Relaxed structures from a DFT study of CHCHCH adsorbed on Al/Ni-terminated NiAl(110)

They can include metastable forms and reference structures, such as a clean host or a free molecule. Learned potentials proposed many of the starting structures, and made any amorphous part.

A slab (Al32C3H3Ni32), relaxed in rev-vdW-DF2 with the first 32 atoms held:
70
Lattice="9.9787 0 0 -3.3262 9.408 0 0 0 22.5" pbc="T T F"
Ni 0 0 6
Al 2.495 0 6
Ni 4.989 0 6
Al 7.484 0 6
Al -0.832 2.352 6
Ni 1.663 2.352 6
Al 4.158 2.352 6
Ni 6.652 2.352 6
Ni -1.663 4.704 6
Al 0.832 4.704 6
Ni 3.326 4.704 6
Al 5.821 4.704 6
Al -2.495 7.056 6
Ni 0 7.056 6
Al 2.495 7.056 6
Ni 4.989 7.056 6
Al 0.832 1.176 8.037
Ni 3.326 1.176 8.037
Al 5.821 1.176 8.037
Ni 8.316 1.176 8.037
Ni 0 3.528 8.037
Al 2.495 3.528 8.037
Ni 4.989 3.528 8.037
Al 7.484 3.528 8.037
Al -0.832 5.88 8.037
Ni 1.663 5.88 8.037
Al 4.158 5.88 8.037
Ni 6.653 5.88 8.037
Ni -1.663 8.232 8.037
Al 0.832 8.232 8.037
Ni 3.326 8.232 8.037
Al 5.821 8.232 8.037
Al 2.47 0.015 10.03
Ni 1.641 2.367 10.026
Al 4.136 2.371 10.03
Ni -1.663 4.704 10.01
Ni 3.328 4.721 10.013
Al 5.831 4.706 10.026
Al 7.486 7.046 10.026
Ni 6.637 9.401 10.013
Ni 4.965 0.017 10.088
Ni 6.622 2.314 10.077
Al 9.126 2.342 10.074
Al 0.834 4.727 10.074
Ni 0.025 7.097 10.078
Al 2.49 7.086 10.082
Ni 4.96 7.077 10.067
Al 4.128 9.402 10.082
Ni 3.259 1.224 11.926
Ni 4.987 3.55 11.941
Ni -1.685 8.228 11.941
Ni 8.333 1.138 12.018
Ni -0.015 3.538 11.98
Ni 1.704 5.876 12.017
Ni 6.676 5.863 11.961
Al 7.488 3.542 12.119
Al 4.218 5.798 12.117
Al -0.844 5.872 12.12
Ni 3.523 8.093 12.119
Al 5.918 8.203 12.118
Al 0.812 1.185 12.15
Al 5.691 1.267 12.219
Al 2.48 3.544 12.15
Al 0.702 8.323 12.219
C 6.754 0.291 13.578
C 1.977 7.648 13.578
C 3.05 8.428 14.107
H 7.561 0.773 14.157
H 1.791 6.727 14.159
H 3.614 8.029 14.963

A slab (Al32C3H3Ni32), relaxed in rev-vdW-DF2 with the first 32 atoms held:
70
Lattice="9.9787 0 0 -3.3262 9.408 0 0 0 22.5" pbc="T T F"
Ni 0 0 6
Al 2.495 0 6
Ni 4.989 0 6
Al 7.484 0 6
Al -0.832 2.352 6
Ni 1.663 2.352 6
Al 4.158 2.352 6
Ni 6.652 2.352 6
Ni -1.663 4.704 6
Al 0.832 4.704 6
Ni 3.326 4.704 6
Al 5.821 4.704 6
Al -2.495 7.056 6
Ni 0 7.056 6
Al 2.495 7.056 6
Ni 4.989 7.056 6
Al 0.832 1.176 8.037
Ni 3.326 1.176 8.037
Al 5.821 1.176 8.037
Ni 8.316 1.176 8.037
Ni 0 3.528 8.037
Al 2.495 3.528 8.037
Ni 4.989 3.528 8.037
Al 7.484 3.528 8.037
Al -0.832 5.88 8.037
Ni 1.663 5.88 8.037
Al 4.158 5.88 8.037
Ni 6.653 5.88 8.037
Ni -1.663 8.232 8.037
Al 0.832 8.232 8.037
Ni 3.326 8.232 8.037
Al 5.821 8.232 8.037
Al 2.474 0.001 10.047
Ni 4.947 -0.001 10.035
Ni 6.654 2.337 10.03
Al 9.139 2.345 10.043
Ni 1.637 2.36 10.007
Al 4.153 2.364 10.011
Ni -1.652 4.699 10.027
Ni 3.332 4.733 10.043
Al 5.841 4.699 10.046
Al -2.489 7.047 10.03
Ni 6.641 9.401 10.013
Al 0.837 4.714 10.076
Ni 0.046 7.067 10.094
Al 2.499 7.089 10.112
Ni 4.965 7.072 10.069
Al 4.132 9.385 10.113
Ni 3.297 1.248 11.894
Ni 8.353 1.197 11.979
Ni -0.02 3.486 11.975
Ni 4.991 3.478 11.952
Ni 6.714 5.871 11.963
Ni -1.688 8.201 11.958
Al 5.826 1.142 12.107
Al 2.476 3.519 12.117
Al 4.267 5.808 12.091
Ni 1.692 5.888 12.073
Al 0.843 1.167 12.154
Al 7.483 3.513 12.174
Al -0.8 5.856 12.166
Al 5.894 8.237 12.154
Al 0.713 8.285 12.241
Ni 3.484 8.221 12.305
C 2.854 6.496 13.559
C 1.981 8.809 13.691
H 3.46 5.789 14.17
C 2.771 7.755 14.222
H 5.247 0.299 14.326
H 3.336 7.903 15.152

A slab (Al32C3H3Ni32), relaxed in rev-vdW-DF2 with the first 32 atoms held:
70
Lattice="9.9787 0 0 -3.3262 9.408 0 0 0 22.5" pbc="T T F"
Ni 0 0 6
Al 2.495 0 6
Ni 4.989 0 6
Al 7.484 0 6
Al -0.832 2.352 6
Ni 1.663 2.352 6
Al 4.158 2.352 6
Ni 6.652 2.352 6
Ni -1.663 4.704 6
Al 0.832 4.704 6
Ni 3.326 4.704 6
Al 5.821 4.704 6
Al -2.495 7.056 6
Ni 0 7.056 6
Al 2.495 7.056 6
Ni 4.989 7.056 6
Al 0.832 1.176 8.037
Ni 3.326 1.176 8.037
Al 5.821 1.176 8.037
Ni 8.316 1.176 8.037
Ni 0 3.528 8.037
Al 2.495 3.528 8.037
Ni 4.989 3.528 8.037
Al 7.484 3.528 8.037
Al -0.832 5.88 8.037
Ni 1.663 5.88 8.037
Al 4.158 5.88 8.037
Ni 6.653 5.88 8.037
Ni -1.663 8.232 8.037
Al 0.832 8.232 8.037
Ni 3.326 8.232 8.037
Al 5.821 8.232 8.037
Ni 6.651 2.351 10.032
Al 0.847 4.713 10.034
Al 5.841 4.71 10.028
Al 7.468 7.042 10.023
Ni -0.002 7.054 10.011
Al 2.493 7.067 10.046
Ni 4.983 7.053 10.022
Al 4.137 9.397 10.038
Ni 0 0.003 10.065
Al 2.477 0.012 10.075
Ni 4.951 0.014 10.06
Al -0.824 2.355 10.104
Ni 1.658 2.367 10.07
Al 4.158 2.351 10.069
Ni -1.625 4.689 10.057
Ni 3.333 4.706 10.053
Ni 5.062 3.588 11.949
Ni -1.723 8.16 11.929
Ni 8.231 1.11 11.969
Ni 0.012 3.691 12.038
Ni 1.685 5.924 11.97
Ni 6.638 5.873 11.972
Ni 3.308 8.23 11.985
Ni 3.318 1.176 12.052
Al 2.595 3.541 12.146
Al -0.878 5.932 12.122
Al 0.815 8.216 12.131
Al 0.711 1.146 12.207
Al 5.795 1.184 12.163
Al 7.514 3.513 12.162
Al 4.175 5.898 12.171
Al 5.788 8.209 12.176
C 1.116 3.88 13.64
C 2.052 1.544 13.653
H 2.483 0.81 14.344
C 1.818 2.824 14.253
H 1.042 4.779 14.262
H 2.221 2.999 15.263

A slab (Al32C3H3Ni32), relaxed in rev-vdW-DF2 with the first 32 atoms held:
70
Lattice="9.9787 0 0 -3.3262 9.408 0 0 0 22.5" pbc="T T F"
Ni 0 0 6
Al 2.495 0 6
Ni 4.989 0 6
Al 7.484 0 6
Al -0.832 2.352 6
Ni 1.663 2.352 6
Al 4.158 2.352 6
Ni 6.652 2.352 6
Ni -1.663 4.704 6
Al 0.832 4.704 6
Ni 3.326 4.704 6
Al 5.821 4.704 6
Al -2.495 7.056 6
Ni 0 7.056 6
Al 2.495 7.056 6
Ni 4.989 7.056 6
Al 0.832 1.176 8.037
Ni 3.326 1.176 8.037
Al 5.821 1.176 8.037
Ni 8.316 1.176 8.037
Ni 0 3.528 8.037
Al 2.495 3.528 8.037
Ni 4.989 3.528 8.037
Al 7.484 3.528 8.037
Al -0.832 5.88 8.037
Ni 1.663 5.88 8.037
Al 4.158 5.88 8.037
Ni 6.653 5.88 8.037
Ni -1.663 8.232 8.037
Al 0.832 8.232 8.037
Ni 3.326 8.232 8.037
Al 5.821 8.232 8.037
Al 9.144 2.335 10.034
Ni 6.654 2.355 10.011
Al 5.828 4.724 10.023
Al 7.485 7.035 10.028
Ni 0.001 7.058 10.032
Al 2.498 7.079 10.039
Ni 4.99 7.063 10.023
Al 4.147 9.406 10.047
Al 2.496 0 10.069
Ni 4.964 0.032 10.06
Ni 1.647 2.352 10.07
Al 4.141 2.365 10.075
Ni -1.638 4.674 10.056
Al 0.831 4.696 10.104
Ni 3.324 4.703 10.065
Ni -3.325 9.401 10.053
Ni 5.037 3.608 11.929
Ni -1.695 8.144 11.949
Ni 8.284 1.142 11.971
Ni -0.151 3.462 12.037
Ni 6.654 5.896 11.972
Ni 1.697 5.98 11.969
Ni 3.323 8.249 11.985
Al 0.855 1.078 12.146
Ni 3.324 1.182 12.051
Al 5.832 1.197 12.132
Al 7.419 3.556 12.122
Al 2.483 3.65 12.208
Al -0.808 5.857 12.162
Al 4.169 5.918 12.176
Al 5.81 8.21 12.171
Al 0.816 8.253 12.162
C 0.035 2.358 13.638
C 2.55 2.25 13.652
C 1.264 2.046 14.251
H 3.384 2.084 14.344
H 9.141 2.13 14.261
H 1.232 1.608 15.261
